Relaxed surfaces of Ti3InO (Cmcm)

Miller indices refer to the conventional cell with roughly a = 3.1 Å, b = 11.1 Å, c = 8.7 Å. A slab's termination, or an adsorbate's site, needn't be the most stable one. Unless it was free, the lattice is the bulk crystal's, which may come from another functional.

A (130) slab with CO added as an adsorbate (1 C, 8 In, 9 O and 24 Ti atoms), relaxed in RPBE with the first 21 atoms held:
42
Lattice="7.2969 0 0 0 8.9129 0 0 0 23.0431" pbc="T T F"
In 2.162 6.685 5.906
O 5.344 0.051 6.559
O 5.344 4.406 6.559
Ti 0.034 4.706 6.628
Ti 0.034 8.664 6.628
Ti 5.08 6.685 6.735
In 1.316 2.228 6.829
Ti 5.521 2.228 7.02
Ti 3.375 0.201 7.084
Ti 3.375 4.256 7.084
In 0.238 6.685 8.579
Ti 5.381 4.661 8.747
Ti 5.381 8.709 8.747
Ti 3.189 6.685 8.892
O 3.335 0.03 9.124
O 3.335 4.426 9.124
Ti 3.589 2.228 9.182
Ti 1.292 0.279 9.333
Ti 1.292 4.177 9.333
In 6.528 2.228 9.659
In 5.485 6.685 10.884
Ti 3.405 4.724 11.205
Ti 3.441 8.661 11.195
Ti 1.177 6.681 11.349
O 1.365 4.452 11.432
O 1.398 8.908 11.4
Ti 1.543 2.236 11.651
Ti 6.66 0.209 11.763
Ti 6.642 4.234 11.863
In 4.498 2.253 11.971
Ti 6.467 6.768 13.448
Ti 1.406 8.675 13.427
Ti 1.372 4.737 13.469
In 3.478 6.662 13.674
O 6.701 8.788 13.937
Ti 4.665 0.303 14.036
Ti 6.827 2.003 13.978
O 6.737 4.869 13.96
Ti 4.803 4.147 14.119
In 2.392 2.251 14.678
C 4.872 2.025 14.997
O 5.628 2.977 15.577

A (130) slab (8 In, 8 O and 24 Ti atoms), relaxed in RPBE with the first 21 atoms held:
40
Lattice="7.2969 0 0 0 8.9129 0 0 0 23.0431" pbc="T T F"
In 2.162 6.685 5.906
O 5.344 0.051 6.559
O 5.344 4.406 6.559
Ti 0.034 4.706 6.628
Ti 0.034 8.664 6.628
Ti 5.08 6.685 6.735
In 1.316 2.228 6.829
Ti 5.521 2.228 7.02
Ti 3.375 0.201 7.084
Ti 3.375 4.256 7.084
In 0.238 6.685 8.579
Ti 5.381 4.661 8.747
Ti 5.381 8.709 8.747
Ti 3.189 6.685 8.892
O 3.335 0.03 9.124
O 3.335 4.426 9.124
Ti 3.589 2.228 9.182
Ti 1.292 0.279 9.333
Ti 1.292 4.177 9.333
In 6.528 2.228 9.659
In 5.485 6.685 10.884
Ti 3.423 4.737 11.21
Ti 3.424 8.636 11.21
O 1.379 4.488 11.419
Ti 1.127 6.687 11.363
O 1.381 8.886 11.419
Ti 1.526 2.229 11.65
Ti 6.631 0.203 11.796
Ti 6.63 4.254 11.795
In 4.477 2.23 11.964
Ti 1.34 4.659 13.458
Ti 6.494 6.689 13.526
Ti 1.341 8.721 13.46
In 3.399 6.689 13.706
Ti 6.933 2.232 13.805
Ti 4.682 0.251 13.916
Ti 4.681 4.212 13.913
O 6.666 4.509 13.985
O 6.668 8.866 13.986
In 2.554 2.233 14.643
